Relaxed structures: CoAl(110) on C-ended WC(0001) (tungsten carbide structure)

The metal film is strained to fit the substrate, and the learned potential PET-MAD placed it. DFT then relaxed the substrate's upper half and the film's two nearest planes, with the rest of the film rigid.

The substrate's slab alone (33 C and 33 W atoms), relaxed in r2SCAN+rVV10:
66
Lattice="0 5.0345 0 -15.9868 -2.5173 0 0 0 25.4308" pbc="T T F"
W -14.534 -0.001 5.5
W -11.627 -0.001 5.5
W -8.72 -0.001 5.5
W -5.814 -0.001 5.5
W -2.907 0 5.5
W -13.08 2.517 5.5
W -10.174 2.517 5.5
W -7.267 2.517 5.5
W -4.36 2.517 5.5
W -1.453 2.517 5.5
W 0 5.034 5.5
C -13.08 -0.839 6.859
C -10.174 -0.839 6.859
C -7.267 -0.839 6.859
C -14.534 1.678 6.859
C -11.627 1.678 6.859
C -8.72 1.678 6.859
C -5.814 1.678 6.859
C -2.907 1.678 6.859
C 0 1.678 6.859
C -4.36 4.195 6.859
C -1.454 4.195 6.859
W -14.533 0 8.296
W -11.627 0 8.296
W -8.72 0 8.296
W -5.813 0 8.296
W -2.907 0 8.296
W 0 0 8.296
W -13.08 2.517 8.296
W -10.173 2.517 8.296
W -7.267 2.517 8.296
W -4.36 2.517 8.296
W -1.453 2.517 8.296
C -13.08 -0.84 9.665
C -10.173 -0.84 9.665
C -7.267 -0.84 9.665
C -14.533 1.677 9.665
C -11.627 1.677 9.665
C -8.72 1.678 9.665
C -5.813 1.678 9.665
C -2.907 1.677 9.665
C 0 1.677 9.665
C -4.36 4.195 9.665
C -1.453 4.195 9.665
W -14.534 0 11.188
W -11.628 0 11.188
W -8.721 0 11.188
W -5.814 0 11.188
W -2.908 0 11.188
W -0.001 0 11.188
W -13.081 2.517 11.188
W -10.174 2.517 11.188
W -7.268 2.517 11.188
W -4.361 2.517 11.188
W -1.454 2.517 11.188
C -13.082 -0.838 12.275
C -10.176 -0.838 12.275
C -7.269 -0.838 12.275
C -14.536 1.679 12.275
C -11.629 1.679 12.275
C -8.722 1.679 12.275
C -5.815 1.679 12.275
C -2.909 1.679 12.275
C -0.002 1.679 12.275
C -4.362 4.197 12.275
C -1.455 4.197 12.275

The strained film alone (28 Al and 28 Co atoms), relaxed in r2SCAN+rVV10:
56
Lattice="0 5.0345 0 -15.9868 -2.5173 0 0 0 25.4308" pbc="T T F"
Al -10.541 -0.372 14.565
Al -3.689 -0.013 14.565
Al -15.108 1.066 14.565
Al -8.257 1.426 14.565
Al -1.405 1.786 14.565
Al -12.824 2.864 14.565
Al -5.973 3.224 14.565
Co -15.108 -1.454 14.714
Co -8.257 -1.094 14.714
Co -12.825 0.344 14.714
Co -5.973 0.704 14.714
Co -10.541 2.142 14.714
Co -3.689 2.502 14.714
Co -1.405 4.3 14.714
Co -11.683 -1.273 16.64
Al -13.967 -0.554 16.601
Al -7.116 -0.194 16.601
Al -0.264 0.165 16.601
Co -9.399 0.525 16.64
Co -2.548 0.885 16.64
Al -11.684 1.244 16.601
Al -4.832 1.604 16.601
Co -13.967 1.963 16.64
Co -7.116 2.323 16.64
Co -0.264 2.683 16.64
Al -9.4 3.042 16.601
Al -2.548 3.402 16.601
Co -4.832 4.121 16.64
Co -15.109 -1.454 18.583
Co -8.258 -1.094 18.583
Al -10.541 -0.375 18.583
Al -3.69 -0.015 18.583
Co -12.825 0.344 18.583
Co -5.974 0.704 18.583
Al -15.109 1.064 18.583
Al -8.258 1.423 18.583
Al -1.406 1.783 18.583
Co -10.541 2.142 18.583
Co -3.69 2.502 18.583
Al -12.825 2.862 18.583
Al -5.974 3.221 18.583
Co -1.406 4.3 18.583
Co -11.683 -1.274 20.576
Al -13.967 -0.554 20.576
Al -7.116 -0.195 20.576
Al -0.264 0.165 20.576
Co -9.399 0.524 20.576
Co -2.548 0.884 20.576
Al -11.683 1.243 20.576
Al -4.832 1.603 20.576
Co -13.967 1.963 20.576
Co -7.116 2.322 20.576
Co -0.264 2.682 20.576
Al -9.399 3.042 20.576
Al -2.548 3.401 20.576
Co -4.832 4.12 20.576
